Computed properties of BeIn2SnAs2P2 (P-421m)

BeIn2SnAs2P2 was built from BeIn2SnAs4 (I-42m; itself a constructed crystal) by making a 2 + 2 superlattice of As and P (001) planes.

How was it computed?
Structure relaxed by HSE06 in the program VASP. Relaxed separately: r2SCAN (VASP) and the machine-learned potential PET-MAD-S 1.6.

Computing times, on virtual CPUs of a shared Intel Xeon server
Method | k-points | One run
HSE06 (VASP) | 2×2×1 | 4.8 min on 2 CPUs
r2SCAN (VASP) | 5×5×2 | 2 min on 4 CPUs
PET-MAD-S 1.6 | n/a | under 1 s on 1 CPU
One run is the wall time to compute the 16-atom cell from scratch, at fixed geometry with those k-points, plus any analysis of its bands, orbitals and charges, which differs between methods. Semilocal runs correct the energies, forces and stresses of HSE06 (VASP) for a coarse k-mesh, and a single run's time leaves them out.

The formation energy's elemental references include orthorhombic P. The HSE06 k-mesh is coarse, which can put its gap about 0.1 eV off.

Where are the atoms?
{"space_group": "P-421m (No. 113)", "abc_angstrom": [5.719, 5.719, 11.624], "angles": [90, 90, 90], "sites": [["Be", "2c", 0, 0.5, 0.2377], ["P", "4e", 0.2289, 0.7289, 0.1319], ["As", "4e", 0.2216, 0.2784, 0.3597], ["In", "2a", 0, 0, 0], ["In", "2b", 0, 0, 0.5], ["Sn", "2c", 0.5, 0, 0.2453]]}

Be has 2 As at 2.29 and 2 P at 2.22 Å; Sn has 2 As at 2.62 and 2 P at 2.56 Å.

What does the calculation predict?
Property | HSE06 | r2SCAN | PET-MAD-S 1.6
Band gap (eV) | 1.35 | 0.89 | n/a
Formation energy (eV/atom) | −0.286 | −0.300 | −0.305
Volume per atom (Å³) | 23.76 | 23.94 | 23.96
Bulk modulus (GPa) | n/a | n/a | 64
Harmonic-mean electron mass (m_e) | n/a | 0.096 | n/a
Harmonic-mean hole mass (m_e) | n/a | 0.16 | n/a

In HSE06 the gap is direct in this ordered cell; the valence edge is mainly As p and P p. PBEsol in the program VASP disagrees on the band gap, giving 0.49 eV.

What is known of its stability?
At 0 K, PET-MAD-S 1.6 finds no imaginary vibration in a supercell of 64 atoms.